Relaxed structures from a DFT study of Sb on P's site at the intrinsic stacking fault on (111) in AlP (F-43m)

They can include metastable forms, forms that only their symmetry keeps from distorting, and reference structures, such as a clean host or a free molecule. Many lattices were held, and may come from another functional. Learned potentials proposed many of the starting structures, and made any amorphous part.

A periodic cell with the fault and a point defect at one site (96 Al, 95 P and 1 Sb atoms), relaxed in r2SCAN:
192
Lattice="11.6084 -6.7021 0 0 13.4042 0 0 0 25.2968" pbc="T T T"
P 5.797 -3.347 2.348
P 9.676 3.35 2.35
P 5.813 3.355 2.348
P 0.001 6.693 2.348
P 1.935 10.052 2.35
P 9.673 -3.351 2.35
P 0.001 0 2.351
P 3.871 0.001 2.35
P 7.74 0 2.358
P 1.937 3.35 2.35
P 3.87 6.702 2.358
P 7.739 6.704 2.35
Al 7.732 -4.463 3.128
Al 1.937 -1.118 3.136
Al 5.803 -1.115 3.143
Al 9.674 -1.12 3.143
Al 0.001 2.236 3.136
Al 3.878 2.238 3.127
Al 7.743 2.235 3.143
Al 1.936 5.582 3.143
Al 5.807 5.586 3.143
Al 9.673 5.584 3.136
Al 0.001 8.927 3.127
Al 3.868 8.937 3.143
P 7.723 -4.458 5.49
P 1.937 -1.118 5.503
P 5.802 -1.114 5.514
P 9.674 -1.121 5.514
P 0.001 2.235 5.503
P 3.888 2.244 5.49
P 7.744 2.236 5.514
P 1.937 5.58 5.514
P 5.809 5.588 5.514
P 9.675 5.585 5.503
P 0.002 8.916 5.489
P 3.867 8.937 5.514
Al 9.655 -5.573 6.262
Al 3.868 -2.233 6.303
Al 7.736 -2.233 6.299
Al 1.956 1.129 6.262
Al 5.809 1.12 6.299
Al 9.677 1.113 6.299
Al 0.001 4.465 6.303
Al 3.876 4.469 6.299
Al 7.744 4.47 6.303
Al 1.935 7.815 6.299
Al 5.803 7.822 6.299
Al 0.001 11.147 6.262
P 9.644 -5.567 8.618
P 1.966 1.135 8.617
P 0.001 11.135 8.618
P 3.867 -2.232 8.676
P 7.735 -2.234 8.669
P 5.808 1.121 8.669
P 9.677 1.112 8.669
P 0.001 4.464 8.676
P 3.876 4.468 8.669
P 7.745 4.47 8.676
P 1.934 7.814 8.669
P 5.803 7.823 8.669
Al 0.001 0 9.252
Al 9.669 -3.351 9.465
Al 5.801 -3.349 9.472
Al 3.873 0.005 9.465
Al 7.74 0 9.463
Al 9.678 3.345 9.465
Al 1.942 3.351 9.465
Al 5.81 3.353 9.472
Al 0.001 6.697 9.472
Al 3.871 6.702 9.463
Al 7.737 6.707 9.465
Al 1.933 10.048 9.465
P 9.644 -3.304 11.846
Sb 0 0 11.837
P 3.927 0.003 11.846
P 7.74 0 11.838
P 9.649 3.301 11.846
P 1.966 3.398 11.846
P 3.871 6.702 11.838
P 7.683 6.705 11.847
P 1.961 10.002 11.846
P 5.795 -3.346 11.851
P 5.815 3.356 11.851
P 0.001 6.691 11.851
Al 7.716 -2.211 12.646
Al 5.838 1.125 12.646
Al 9.666 1.084 12.645
Al 3.895 4.491 12.645
Al 1.945 7.786 12.645
Al 5.773 7.828 12.646
Al 9.508 -5.489 12.712
Al 3.863 -2.231 12.652
Al 2.102 1.213 12.711
Al 0.001 4.46 12.652
Al 7.746 4.472 12.653
Al 0.001 10.978 12.712
P 3.862 -2.231 15.03
P 7.732 -2.23 15.024
P 5.811 1.12 15.024
P 9.673 1.108 15.024
P 0 4.46 15.03
P 3.877 4.472 15.024
P 7.746 4.471 15.03
P 1.935 7.81 15.024
P 5.797 7.823 15.025
P 9.645 -5.569 15.069
P 1.963 1.134 15.068
P 0 11.136 15.069
Al 5.799 -3.348 15.813
Al 9.664 -3.336 15.834
Al 0 -0.001 15.784
Al 3.887 0 15.834
Al 7.739 0 15.817
Al 9.666 3.335 15.834
Al 1.944 3.366 15.834
Al 5.809 3.353 15.813
Al 0 6.696 15.814
Al 3.87 6.702 15.817
Al 7.721 6.702 15.834
Al 1.943 10.037 15.834
P 5.803 -3.352 18.183
P 9.671 -3.344 18.197
P 0 0 18.161
P 3.877 -0.003 18.197
P 7.738 -0.001 18.186
P 9.668 3.345 18.197
P 1.936 3.358 18.197
P 5.804 3.351 18.183
P -0.001 6.701 18.183
P 3.869 6.701 18.186
P 7.731 6.699 18.197
P 1.94 10.047 18.197
Al 7.736 -4.467 18.975
Al 1.932 -1.116 18.965
Al 5.808 -1.121 18.979
Al 9.673 -1.112 18.979
Al -0.001 2.231 18.965
Al 3.871 2.235 18.975
Al 7.733 2.231 18.979
Al 1.934 5.59 18.979
Al 5.799 5.581 18.979
Al 9.676 5.586 18.965
Al -0.001 8.933 18.975
Al 3.874 8.933 18.979
P 7.738 -4.468 21.343
P 1.932 -1.116 21.333
P 5.805 -1.118 21.345
P 9.672 -1.116 21.345
P 0 2.231 21.333
P 3.87 2.234 21.342
P 7.737 2.232 21.345
P 1.935 5.586 21.345
P 5.802 5.584 21.345
P 9.676 5.586 21.333
P 0 8.935 21.343
P 3.87 8.934 21.345
Al 9.674 -5.586 22.124
Al 3.867 -2.234 22.123
Al 7.739 -2.235 22.131
Al 1.934 1.116 22.124
Al 5.803 1.116 22.131
Al 9.673 1.117 22.131
Al -0.001 4.465 22.122
Al 3.869 4.467 22.131
Al 7.741 4.469 22.122
Al 1.934 7.819 22.131
Al 5.804 7.818 22.131
Al 0 11.17 22.124
P 9.674 -5.585 24.492
P 3.866 -2.233 24.489
P 7.738 -2.234 24.498
P 1.935 1.116 24.492
P 5.805 1.117 24.498
P 9.674 1.116 24.498
P 0 4.464 24.489
P 3.87 4.468 24.498
P 7.742 4.47 24.489
P 1.935 7.818 24.498
P 5.804 7.819 24.498
P 0 11.17 24.492
Al 9.673 -3.352 25.28
Al 5.8 -3.349 25.278
Al 0 0 25.28
Al 3.869 0 25.279
Al 7.739 0 25.286
Al 1.935 3.35 25.279
Al 5.809 3.353 25.278
Al 9.674 3.351 25.279
Al 0 6.696 25.278
Al 3.87 6.702 25.286
Al 7.74 6.702 25.28
Al 1.934 10.053 25.279

A periodic cell with the fault and a point defect at one site (96 Al, 95 P and 1 Sb atoms), relaxed in r2SCAN:
192
Lattice="11.6084 -6.7021 0 0 13.4042 0 0 0 25.2968" pbc="T T T"
P 5.803 -3.351 2.355
P 9.675 -3.351 2.361
P 0.001 0 2.357
P 3.869 0 2.357
P 7.738 0.001 2.355
P 1.935 3.351 2.357
P 5.803 3.35 2.361
P 9.675 3.351 2.355
P 0 6.701 2.355
P 3.87 6.701 2.355
P 7.74 6.703 2.355
P 1.935 10.054 2.361
Al 7.737 -4.467 3.142
Al 1.935 -1.116 3.146
Al 5.804 -1.117 3.143
Al 9.672 -1.116 3.142
Al 0.001 2.233 3.146
Al 3.868 2.233 3.146
Al 7.741 2.235 3.142
Al 1.935 5.585 3.143
Al 5.806 5.586 3.142
Al 9.674 5.585 3.143
Al 0 8.934 3.142
Al 3.87 8.934 3.142
P 7.736 -4.466 5.509
P 1.936 -1.117 5.513
P 5.805 -1.117 5.512
P 9.671 -1.115 5.509
P 0.001 2.234 5.513
P 3.87 2.234 5.513
P 7.743 2.236 5.509
P 1.935 5.585 5.512
P 5.808 5.587 5.509
P 9.674 5.585 5.512
P 0.001 8.932 5.509
P 3.87 8.932 5.509
Al 9.67 -5.583 6.293
Al 7.739 -2.234 6.301
Al 11.604 -2.231 6.293
Al 1.935 1.117 6.302
Al 5.809 1.12 6.293
Al 9.674 1.117 6.301
Al 3.875 4.471 6.293
Al 7.74 4.468 6.301
Al 1.935 7.819 6.301
Al 5.805 7.819 6.301
Al 0.001 11.165 6.293
Al 3.87 11.165 6.293
P 7.742 -2.235 8.671
P 11.6 -2.227 8.658
P 1.936 1.117 8.671
P 5.816 1.121 8.658
P 9.674 1.117 8.67
P 3.879 4.475 8.658
P 7.738 4.467 8.671
P 1.936 7.822 8.67
P 5.805 7.819 8.67
P 9.664 7.823 8.658
P -0.001 11.159 8.658
P 3.872 11.159 8.658
Al 3.888 -0.01 9.431
Al 1.935 3.372 9.431
Al 11.592 6.692 9.431
Al 5.808 -3.352 9.464
Al 9.676 -3.352 9.466
Al 7.742 -0.002 9.464
Al 5.803 3.35 9.466
Al 9.672 3.35 9.464
Al 0.001 6.705 9.464
Al 3.87 6.705 9.464
Al 7.738 6.7 9.464
Al 1.936 10.055 9.466
P 5.809 -3.353 11.841
P 9.679 -3.354 11.846
P 3.9 -0.018 11.793
P 7.743 -0.004 11.841
P 5.801 3.348 11.847
P 9.669 3.349 11.841
P 1.935 3.386 11.793
P 0.001 6.707 11.84
P 3.869 6.707 11.84
P 7.735 6.699 11.841
P 11.579 6.685 11.794
P 1.935 10.058 11.846
Al 1.936 1.117 12.429
Al 3.877 -2.235 12.635
Al 7.743 -2.237 12.639
Al 5.809 1.111 12.635
Al 9.674 1.117 12.636
Al 0.003 4.474 12.635
Al 3.867 4.474 12.634
Al 7.736 4.466 12.639
Al 11.602 4.467 12.635
Al 1.935 7.823 12.639
Al 5.804 7.819 12.636
Al 9.67 7.813 12.635
P 7.748 -2.239 15.017
P 11.584 -2.184 15.016
Sb 1.935 1.117 15.016
P 5.86 1.113 15.016
P 9.674 1.117 15.012
P 11.577 4.422 15.016
P 3.894 4.518 15.015
P 7.731 4.463 15.018
P 1.935 7.829 15.017
P 5.804 7.819 15.012
P 9.618 7.815 15.016
P 3.901 11.124 15.016
Al 9.68 -3.354 15.809
Al 7.771 -0.011 15.811
Al 11.602 0.032 15.81
Al 5.799 3.348 15.809
Al 9.649 3.329 15.81
Al 3.876 6.734 15.811
Al 7.708 6.692 15.81
Al 5.829 10.031 15.81
Al 1.935 10.059 15.809
Al 4.036 -0.096 15.88
Al 1.935 3.542 15.88
Al 11.443 6.606 15.881
P 5.81 -3.352 18.183
P 9.673 -3.351 18.178
P 3.899 -0.017 18.231
P 7.743 -0.005 18.183
P 9.667 3.35 18.183
P 1.935 3.385 18.231
P 5.805 3.352 18.178
P 0.002 6.709 18.183
P 3.867 6.709 18.183
P 7.734 6.697 18.183
P 11.578 6.685 18.232
P 1.935 10.052 18.178
Al 11.603 -4.464 18.972
Al 5.827 -1.13 19.006
Al 9.679 -1.116 18.971
Al 3.875 2.238 18.972
Al 7.737 2.229 18.971
Al 11.605 2.238 18.971
Al 1.935 5.611 19.006
Al 5.799 5.586 18.971
Al 9.651 5.572 19.006
Al 3.873 8.94 18.971
Al 7.741 8.931 18.971
Al 1.935 12.28 18.971
P 7.742 -4.47 21.34
P 1.935 -1.118 21.341
P 9.676 -1.118 21.341
P -0.001 2.235 21.342
P 3.87 2.234 21.341
P 7.736 2.232 21.341
P 5.801 5.584 21.341
P 0 8.94 21.341
P 3.87 8.939 21.341
P 5.816 -1.124 21.367
P 1.935 5.598 21.366
P 9.662 5.579 21.366
Al 9.674 -5.585 22.133
Al 3.87 -2.234 22.133
Al 7.749 -2.24 22.14
Al 1.934 1.117 22.127
Al 5.804 1.117 22.133
Al 9.674 1.117 22.126
Al 0 4.469 22.133
Al 3.869 4.468 22.133
Al 7.729 4.462 22.14
Al 1.934 7.831 22.14
Al 5.804 7.819 22.126
Al 0 11.171 22.133
P 9.674 -5.584 24.5
P 3.868 -2.234 24.5
P 7.743 -2.236 24.506
P 1.935 1.117 24.496
P 5.803 1.117 24.5
P 9.673 1.117 24.495
P -0.001 4.467 24.5
P 3.869 4.467 24.5
P 7.734 4.465 24.506
P 1.935 7.824 24.506
P 5.804 7.819 24.495
P 0.001 11.17 24.5
Al 5.804 -3.352 25.284
Al 9.676 -3.352 25.292
Al 0 0 25.285
Al 3.869 0 25.286
Al 7.739 0.001 25.284
Al 5.801 3.349 25.291
Al 1.934 3.35 25.286
Al 9.674 3.351 25.284
Al -0.001 6.703 25.284
Al 3.87 6.702 25.284
Al 7.739 6.702 25.284
Al 1.935 10.056 25.292

A periodic cell with the fault and a point defect at one site (96 Al, 95 P and 1 Sb atoms), relaxed in r2SCAN:
192
Lattice="11.6084 -6.7021 0 0 13.4042 0 0 0 25.2968" pbc="T T T"
P 9.658 -3.341 2.33
P 0.001 0 2.347
P 3.871 0 2.347
P 1.936 3.351 2.347
P 5.822 3.361 2.33
P 1.936 10.034 2.33
P 5.802 -3.35 2.353
P 7.738 0.003 2.353
P 9.678 3.352 2.353
P 0 6.699 2.353
P 3.872 6.699 2.353
P 7.743 6.705 2.353
Al 7.738 -4.466 3.139
Al 11.589 -4.456 3.107
Al 5.804 -1.116 3.142
Al 9.671 -1.116 3.14
Al 3.892 2.246 3.107
Al 7.743 2.237 3.14
Al 1.936 5.584 3.141
Al 5.809 5.586 3.14
Al 9.676 5.586 3.141
Al 0.002 8.933 3.139
Al 3.87 8.933 3.14
Al 1.936 12.263 3.107
P 7.739 -4.467 5.51
P 11.578 -4.45 5.465
P 5.808 -1.119 5.514
P 9.673 -1.117 5.51
P 7.74 2.236 5.51
P 3.902 2.252 5.464
P 1.936 5.588 5.514
P 5.807 5.585 5.51
P 9.672 5.584 5.514
P 0.002 8.935 5.51
P 3.869 8.935 5.51
P 1.936 12.251 5.465
Al 1.936 1.117 6.09
Al 3.876 -2.235 6.301
Al 7.743 -2.236 6.307
Al 5.809 1.113 6.301
Al 9.675 1.117 6.297
Al 0.003 4.474 6.301
Al 3.869 4.474 6.301
Al 7.737 4.467 6.307
Al 11.604 4.467 6.301
Al 1.935 7.823 6.307
Al 5.805 7.819 6.297
Al 9.671 7.815 6.301
P 7.746 -2.238 8.679
P 11.58 -2.186 8.676
Sb 1.935 1.117 8.666
P 5.861 1.118 8.676
P 9.674 1.117 8.666
P 11.582 4.419 8.676
P 3.899 4.516 8.676
P 7.732 4.464 8.679
P 1.935 7.828 8.679
P 5.805 7.819 8.666
P 9.618 7.821 8.676
P 3.897 11.121 8.676
Al 9.676 -3.352 9.486
Al 4.036 -0.095 9.538
Al 7.771 -0.007 9.474
Al 11.599 0.031 9.474
Al 5.802 3.35 9.485
Al 9.652 3.328 9.474
Al 1.935 3.543 9.539
Al 11.443 6.606 9.539
Al 3.88 6.733 9.474
Al 7.708 6.695 9.474
Al 5.827 10.029 9.474
Al 1.935 10.056 9.485
P 5.809 -3.355 11.853
P 9.678 -3.354 11.862
P 3.898 -0.017 11.896
P 7.745 -0.003 11.853
P 5.799 3.348 11.862
P 9.667 3.348 11.853
P 1.934 3.385 11.897
P -0.001 6.709 11.853
P 3.869 6.709 11.853
P 7.732 6.699 11.853
P 11.579 6.686 11.897
P 1.934 10.059 11.862
Al 7.742 -2.236 12.649
Al 1.934 1.117 12.618
Al 7.735 4.466 12.65
Al 1.934 7.823 12.649
Al 11.599 -2.219 12.67
Al 5.82 1.117 12.67
Al 9.673 1.117 12.651
Al 3.878 4.483 12.67
Al 11.599 4.454 12.67
Al 5.804 7.819 12.651
Al 9.656 7.819 12.67
Al 3.877 11.156 12.67
P 9.667 -5.581 15.04
P 7.736 -2.232 15.026
P 11.601 -2.23 15.04
P 1.934 1.118 15.003
P 5.81 1.121 15.04
P 9.673 1.117 15.026
P 3.876 4.472 15.04
P 7.74 4.47 15.026
P 1.934 7.817 15.026
P 5.803 7.819 15.026
P 0 11.163 15.04
P 3.868 11.163 15.04
Al 9.667 -3.347 15.823
Al 0.002 0.002 15.804
Al 3.867 0.002 15.804
Al 7.742 0 15.818
Al 11.607 0.004 15.818
Al 1.934 3.349 15.804
Al 9.671 3.349 15.818
Al 5.81 3.355 15.823
Al 3.87 6.706 15.818
Al 7.735 6.702 15.818
Al 1.934 10.046 15.823
Al 5.806 10.051 15.818
P 5.805 -3.352 18.184
P 9.672 -3.35 18.188
P 0.002 0.002 18.173
P 3.867 0.002 18.173
P 7.74 0 18.184
P 1.934 3.349 18.173
P 5.805 3.352 18.188
P 9.672 3.35 18.184
P -0.001 6.704 18.184
P 3.869 6.704 18.184
P 7.737 6.702 18.184
P 1.934 10.052 18.188
Al 7.738 -4.469 18.972
Al 1.934 -1.115 18.965
Al 5.801 -1.115 18.962
Al 9.673 -1.116 18.972
Al 0.001 2.234 18.965
Al 3.867 2.233 18.965
Al 7.739 2.233 18.972
Al 11.607 2.234 18.972
Al 1.934 5.583 18.963
Al 5.803 5.586 18.972
Al 9.676 5.587 18.962
Al 3.87 8.936 18.972
P 7.738 -4.468 21.339
P 1.935 -1.116 21.333
P 5.801 -1.115 21.33
P 9.673 -1.116 21.339
P 0.001 2.234 21.333
P 3.868 2.234 21.333
P 7.74 2.234 21.338
P 1.935 5.582 21.33
P 5.805 5.586 21.338
P 9.677 5.587 21.33
P 0 8.936 21.339
P 3.87 8.935 21.339
Al 9.674 -5.585 22.12
Al 3.869 -2.233 22.12
Al 7.735 -2.232 22.118
Al 1.935 1.117 22.123
Al 5.804 1.117 22.12
Al 9.674 1.117 22.126
Al 0 4.468 22.12
Al 3.869 4.468 22.12
Al 7.743 4.471 22.118
Al 1.935 7.814 22.118
Al 5.804 7.819 22.127
Al 0 11.171 22.12
P 9.674 -5.584 24.488
P 3.869 -2.234 24.488
P 7.732 -2.229 24.484
P 1.936 1.117 24.491
P 5.805 1.118 24.488
P 9.674 1.117 24.495
P 0 4.468 24.488
P 3.871 4.468 24.488
P 7.747 4.472 24.484
P 1.936 7.811 24.485
P 5.805 7.819 24.495
P 0.002 11.17 24.488
Al 5.803 -3.35 25.28
Al 9.666 -3.346 25.264
Al -0.001 -0.001 25.275
Al 3.872 -0.001 25.276
Al 7.738 0.002 25.28
Al 1.935 3.353 25.276
Al 5.813 3.356 25.264
Al 9.677 3.352 25.279
Al 0 6.7 25.279
Al 3.871 6.7 25.28
Al 7.741 6.704 25.279
Al 1.935 10.044 25.264

A periodic cell with the fault and a point defect at one site (96 Al, 95 P and 1 Sb atoms), relaxed in r2SCAN:
192
Lattice="11.6084 -6.7021 0 0 13.4042 0 0 0 25.2968" pbc="T T T"
Al 5.816 -3.357 0.003
Al 5.794 3.345 0.003
Al 0.001 6.715 0.003
P 5.81 -3.354 2.369
P 9.674 -3.352 2.364
P 0 0 2.359
P 3.869 0.001 2.364
P 7.74 0 2.357
P 5.8 3.348 2.368
P 1.935 3.35 2.363
P 9.675 3.351 2.363
P 0.001 6.708 2.368
P 3.87 6.703 2.357
P 7.74 6.702 2.364
P 1.934 10.054 2.364
Al 1.935 -1.116 3.149
Al 5.806 -1.117 3.147
Al 9.674 -1.116 3.147
Al 0.001 2.233 3.149
Al 7.739 2.233 3.147
Al 1.936 5.586 3.146
Al 5.804 5.585 3.147
Al 9.675 5.585 3.149
Al 3.87 8.936 3.147
Al 7.742 -4.47 3.155
Al 3.867 2.233 3.155
Al 0.001 8.94 3.155
P 7.741 -4.469 5.522
P 1.935 -1.117 5.518
P 5.805 -1.116 5.514
P 9.673 -1.118 5.514
P 0.001 2.233 5.517
P 3.869 2.233 5.522
P 7.741 2.233 5.514
P 1.937 5.585 5.514
P 5.805 5.586 5.514
P 9.675 5.585 5.518
P 0.001 8.938 5.522
P 3.869 8.936 5.514
Al 9.676 -5.586 6.307
Al 3.871 -2.234 6.3
Al 7.738 -2.233 6.303
Al 1.934 1.117 6.307
Al 5.806 1.118 6.303
Al 9.674 1.115 6.303
Al 0.001 4.469 6.299
Al 3.871 4.469 6.302
Al 7.739 4.467 6.3
Al 1.936 7.818 6.303
Al 5.803 7.82 6.303
Al 0.001 11.171 6.307
P 9.674 -5.585 8.675
P 3.872 -2.235 8.666
P 7.737 -2.233 8.67
P 1.935 1.117 8.675
P 5.807 1.118 8.67
P 9.674 1.114 8.67
P 0.001 4.47 8.666
P 3.872 4.47 8.67
P 7.738 4.467 8.666
P 1.936 7.816 8.67
P 5.802 7.82 8.67
P 0.001 11.17 8.675
Al 5.805 -3.351 9.465
Al 9.674 -3.346 9.458
Al 0.001 0 9.47
Al 3.874 -0.002 9.458
Al 7.74 0 9.467
Al 9.67 3.348 9.458
Al 1.936 3.356 9.458
Al 5.805 3.351 9.465
Al 0.001 6.702 9.465
Al 3.87 6.702 9.467
Al 7.735 6.7 9.458
Al 1.939 10.05 9.459
P 5.805 -3.352 11.841
P 9.674 -3.341 11.83
P 0.001 0 11.847
P 3.88 -0.005 11.83
P 7.74 0 11.843
P 9.665 3.344 11.83
P 1.936 3.362 11.83
P 5.804 3.35 11.842
P 0.001 6.702 11.841
P 3.87 6.702 11.842
P 7.73 6.697 11.83
P 1.944 10.047 11.83
Al 9.656 -5.575 12.605
Al 3.871 -2.235 12.633
Al 7.738 -2.234 12.635
Al 1.953 1.127 12.605
Al 5.806 1.117 12.636
Al 9.674 1.115 12.635
Al 0.001 4.469 12.633
Al 3.871 4.469 12.635
Al 7.739 4.467 12.633
Al 1.936 7.817 12.635
Al 5.803 7.819 12.635
Al 0 11.149 12.605
P 9.642 -5.567 14.97
P 3.874 -2.237 15.011
P 7.74 -2.234 15.012
P 1.968 1.135 14.97
P 5.806 1.116 15.013
P 9.673 1.116 15.012
P 0 4.472 15.011
P 3.87 4.468 15.012
P 7.736 4.465 15.011
P 1.936 7.818 15.012
P 5.804 7.818 15.012
P 0.001 11.133 14.97
Al 0.001 -0.001 15.595
Al 5.809 -3.354 15.804
Al 9.678 -3.346 15.801
Al 3.874 -0.006 15.801
Al 7.74 -0.001 15.8
Al 5.801 3.348 15.804
Al 1.932 3.357 15.801
Al 9.667 3.35 15.801
Al 0.001 6.706 15.804
Al 3.87 6.701 15.8
Al 7.736 6.696 15.801
Al 1.942 10.052 15.801
P 5.811 -3.355 18.175
P 9.647 -3.303 18.175
Sb 0.001 0 18.175
P 3.926 -0.001 18.175
P 7.74 -0.001 18.17
P 5.798 3.347 18.175
P 9.645 3.303 18.175
P 1.962 3.4 18.175
P 0.001 6.709 18.175
P 3.87 6.702 18.169
P 7.684 6.701 18.175
P 1.964 10.005 18.176
Al 7.741 -4.47 18.971
Al 2.101 -1.213 19.038
Al 5.836 -1.127 18.969
Al 9.667 -1.086 18.969
Al 3.867 2.233 18.972
Al 7.716 2.211 18.969
Al 0.001 2.425 19.037
Al 9.509 5.489 19.037
Al 1.943 5.616 18.969
Al 5.774 5.575 18.969
Al 0 8.938 18.971
Al 3.893 8.914 18.969
P 7.739 -4.468 21.34
P 5.81 -1.122 21.342
P 9.676 -1.111 21.342
P 3.871 2.234 21.34
P 7.733 2.232 21.342
P 1.933 5.592 21.342
P 5.8 5.58 21.342
P 0.001 8.936 21.34
P 3.877 8.935 21.342
P 1.966 -1.134 21.39
P 0 2.268 21.39
P 9.644 5.568 21.39
Al 9.669 -5.582 22.131
Al 7.745 -2.233 22.131
Al 1.94 1.12 22.131
Al 5.803 1.112 22.131
Al 9.671 1.121 22.13
Al 3.865 4.469 22.131
Al 1.939 7.823 22.131
Al 5.806 7.813 22.131
Al 0.001 11.164 22.131
Al 3.893 -2.247 22.166
Al 0.001 4.494 22.165
Al 7.717 4.455 22.166
P 9.673 -5.585 24.502
P 3.882 -2.241 24.527
P 7.743 -2.235 24.5
P 1.936 1.118 24.501
P 5.802 1.115 24.5
P 9.674 1.12 24.5
P 0.001 4.482 24.526
P 3.867 4.467 24.5
P 7.727 4.461 24.526
P 1.936 7.823 24.5
P 5.807 7.817 24.5
P 0.001 11.169 24.501
Al 9.675 -3.351 25.293
Al 0.001 0 25.287
Al 3.87 0 25.293
Al 7.74 0 25.286
Al 1.935 3.351 25.292
Al 9.674 3.351 25.293
Al 3.87 6.702 25.286
Al 7.739 6.701 25.293
Al 1.936 10.054 25.293

A periodic cell with the fault and a point defect at one site (96 Al, 95 P and 1 Sb atoms), relaxed in r2SCAN:
192
Lattice="11.6084 -6.7021 0 0 13.4042 0 0 0 25.2968" pbc="T T T"
P 7.739 0.001 2.35
P 3.87 6.703 2.35
P 5.811 -3.354 2.357
P 9.646 -3.301 2.357
Sb 0 0.001 2.358
P 3.925 0.001 2.357
P 5.798 3.349 2.357
P 9.646 3.304 2.356
P 1.962 3.401 2.357
P 0 6.711 2.357
P 7.683 6.703 2.357
P 1.963 10.006 2.357
Al 5.836 -1.125 3.15
Al 3.893 8.915 3.15
Al 7.741 -4.468 3.153
Al 2.102 -1.212 3.218
Al 9.666 -1.084 3.15
Al 3.868 2.234 3.154
Al 7.716 2.213 3.15
Al 0 2.427 3.219
Al 9.507 5.49 3.218
Al 1.943 5.618 3.15
Al 5.773 5.577 3.15
Al 0 8.939 3.153
P 7.738 -4.466 5.522
P 5.808 -1.12 5.523
P 9.675 -1.11 5.524
P 3.87 2.236 5.522
P 7.732 2.234 5.523
P 1.932 5.593 5.523
P 5.8 5.582 5.523
P -0.001 8.936 5.522
P 3.875 8.936 5.523
P 1.964 -1.133 5.571
P 0 2.27 5.572
P 9.643 5.569 5.572
Al 9.668 -5.581 6.313
Al 3.892 -2.246 6.346
Al 7.744 -2.231 6.312
Al 1.94 1.121 6.312
Al 5.803 1.113 6.312
Al 9.669 1.122 6.312
Al 0 4.495 6.347
Al 3.864 4.471 6.312
Al 7.716 4.456 6.346
Al 1.938 7.824 6.312
Al 5.805 7.815 6.312
Al 0 11.165 6.312
P 9.672 -5.584 8.683
P 3.881 -2.24 8.706
P 7.741 -2.234 8.681
P 1.935 1.119 8.682
P 5.802 1.116 8.681
P 9.672 1.121 8.681
P 0 4.482 8.706
P 3.866 4.469 8.681
P 7.727 4.462 8.706
P 1.935 7.823 8.681
P 5.806 7.818 8.681
P -0.001 11.17 8.682
Al 5.814 -3.356 9.487
Al 9.673 -3.349 9.479
Al 0 0.001 9.474
Al 3.87 0.001 9.479
Al 7.738 0.001 9.475
Al 5.793 3.346 9.486
Al 1.934 3.353 9.479
Al 9.673 3.352 9.479
Al -0.001 6.715 9.487
Al 3.869 6.703 9.475
Al 7.738 6.703 9.479
Al 1.935 10.054 9.479
P 0 0.001 11.85
P 5.807 -3.352 11.859
P 9.673 -3.351 11.853
P 3.869 0.002 11.853
P 7.738 0.001 11.851
P 5.8 3.35 11.859
P 1.935 3.351 11.853
P 9.674 3.352 11.853
P 0 6.707 11.859
P 3.869 6.703 11.851
P 7.739 6.704 11.853
P 1.933 10.054 11.853
Al 9.674 -5.585 12.644
Al 3.869 -2.233 12.64
Al 7.74 -2.232 12.646
Al 1.933 1.117 12.644
Al 5.804 1.116 12.646
Al 9.671 1.119 12.646
Al 0 4.469 12.641
Al 3.867 4.47 12.646
Al 7.738 4.469 12.64
Al 1.936 7.821 12.646
Al 5.804 7.818 12.646
Al -0.001 11.172 12.644
P 9.674 -5.584 15.019
P 3.868 -2.232 15.014
P 7.739 -2.232 15.02
P 1.934 1.118 15.019
P 5.805 1.117 15.02
P 9.673 1.117 15.02
P 0 4.467 15.014
P 3.869 4.47 15.02
P 7.74 4.47 15.014
P 1.936 7.819 15.02
P 5.803 7.819 15.02
P 0 11.171 15.019
Al 5.801 -3.348 15.799
Al 9.674 -3.35 15.802
Al 0 0.001 15.805
Al 3.87 0 15.802
Al 7.739 0.001 15.808
Al 1.934 3.352 15.802
Al 5.807 3.354 15.8
Al 9.673 3.352 15.802
Al 0 6.7 15.8
Al 3.869 6.703 15.808
Al 7.739 6.702 15.802
Al 1.935 10.054 15.802
P 9.673 -3.35 18.17
P 5.798 -3.346 18.166
P 0 0.001 18.173
P 3.87 0.002 18.169
P 7.739 0.001 18.175
P 1.936 3.352 18.17
P 5.811 3.356 18.166
P 9.674 3.351 18.169
P 0 6.696 18.166
P 3.87 6.703 18.176
P 7.739 6.704 18.169
P 1.934 10.053 18.169
Al 7.732 -4.463 18.946
Al 3.877 2.239 18.946
Al 0 8.929 18.946
Al 1.937 -1.117 18.957
Al 5.803 -1.115 18.96
Al 9.674 -1.118 18.96
Al 0 2.236 18.957
Al 7.741 2.236 18.96
Al 1.935 5.584 18.961
Al 5.806 5.587 18.96
Al 9.672 5.585 18.957
Al 3.868 8.938 18.96
P 7.723 -4.458 21.309
P 1.935 -1.116 21.325
P 5.803 -1.114 21.33
P 9.673 -1.119 21.33
P 0.001 2.235 21.325
P 3.886 2.244 21.309
P 7.742 2.235 21.33
P 1.936 5.583 21.33
P 5.806 5.589 21.33
P 9.674 5.586 21.325
P 0.001 8.919 21.309
P 3.867 8.938 21.33
Al 9.654 -5.573 22.087
Al 3.869 -2.232 22.117
Al 7.736 -2.232 22.117
Al 1.955 1.13 22.087
Al 5.807 1.12 22.117
Al 9.675 1.115 22.117
Al 0 4.468 22.118
Al 3.873 4.47 22.117
Al 7.74 4.47 22.118
Al 1.935 7.817 22.117
Al 5.802 7.823 22.117
Al 0.001 11.148 22.087
P 9.644 -5.566 24.444
P 1.966 1.136 24.445
P 0 11.136 24.444
P 3.873 -2.235 24.489
P 7.739 -2.233 24.488
P 5.805 1.119 24.488
P 9.674 1.117 24.488
P 0 4.472 24.49
P 3.87 4.47 24.488
P 7.737 4.468 24.489
P 1.934 7.82 24.488
P 5.804 7.821 24.488
Al 0.001 0.001 25.076
Al 5.808 -3.351 25.282
Al 9.677 -3.345 25.279
Al 3.873 -0.004 25.279
Al 7.739 0.001 25.276
Al 1.933 3.358 25.279
Al 5.802 3.351 25.282
Al 9.668 3.351 25.278
Al 0 6.706 25.282
Al 3.87 6.704 25.276
Al 7.736 6.698 25.278
Al 1.942 10.054 25.279
